Relaxed crystal structures

Zr3C2 (P-3m1), relaxed in r2SCAN:
{"group": "P-3m1", "cell": {"a": 3.347, "c": 8.12}, "sites": [["Zr", "1a", 0, 0, 0], ["Zr", "2d", "2/3", "1/3", 0.3177], ["C", "2d", "1/3", "2/3", 0.1736]]}

Zr3C2 (R-3m), relaxed in OFR2:
{"group": "R-3m", "cell": {"a": 3.329, "c": 24.302}, "sites": [["Zr", "3a", 0, 0, 0], ["Zr", "6c", 0, 0, 0.2266], ["C", "6c", 0, 0, 0.3908]]}

Zr39C26H (R3), no spin, relaxed in r2SCAN:
{"group": "R3", "cell": {"a": 12.048, "c": 24.414}, "sites": [["Zr", "3a", 0, 0, 0], ["Zr", "9b", 0.0771, 0.3077, 0.0006], ["Zr", "9b", 0.1538, 0.6154, 0.0004], ["Zr", "9b", 0.3076, 0.2309, 0.0006], ["Zr", "9b", 0.5385, 0.1539, 0.0005], ["Zr", "3a", 0, 0, 0.227], ["Zr", "9b", 0.0768, 0.3082, 0.2273], ["Zr", "9b", 0.154, 0.6154, 0.2273], ["Zr", "9b", 0.3085, 0.2312, 0.2273], ["Zr", "9b", 0.5382, 0.1538, 0.2272], ["Zr", "3a", 0, 0, 0.7736], ["Zr", "9b", 0.0767, 0.3073, 0.7737], ["Zr", "9b", 0.1551, 0.6157, 0.7738], ["Zr", "9b", 0.3081, 0.2312, 0.7736], ["Zr", "9b", 0.5386, 0.1536, 0.7736], ["C", "3a", 0, 0, 0.3917], ["C", "9b", 0.077, 0.3076, 0.3916], ["C", "9b", 0.154, 0.6156, 0.3916], ["C", "9b", 0.3064, 0.2303, 0.3914], ["C", "9b", 0.5383, 0.1537, 0.3916], ["C", "3a", 0, 0, 0.6094], ["C", "9b", 0.0772, 0.3078, 0.6094], ["C", "9b", 0.154, 0.6154, 0.6094], ["C", "9b", 0.3078, 0.2308, 0.6092], ["C", "9b", 0.5385, 0.1538, 0.6092], ["H", "3a", 0, 0, 0.1428]]}

MgZr36C24 (R-3), no spin, relaxed in r2SCAN:
{"group": "R-3", "cell": {"a": 11.648, "c": 24.7}, "sites": [["Mg", "3a", 0, 0, 0], ["Zr", "3b", 0, 0, 0.5], ["Zr", "9d", 0.5, 0, 0.5], ["Zr", "6c", 0, 0, 0.1669], ["Zr", "18f", 0.1637, 0.3316, 0.4991], ["Zr", "18f", 0.1768, 0.1768, 0.0659], ["Zr", "18f", 0.327, -0.0011, 0.0613], ["Zr", "18f", 0.1657, 0.6641, 0.0616], ["Zr", "18f", 0.6642, 0.1659, 0.0616], ["C", "18f", 0.166, -0.0007, 0.1109], ["C", "18f", 0.3392, 0.3389, 0.1108], ["C", "18f", 0.8335, 0.3318, 0.1079], ["C", "18f", 0.3312, 0.8323, 0.1085]]}
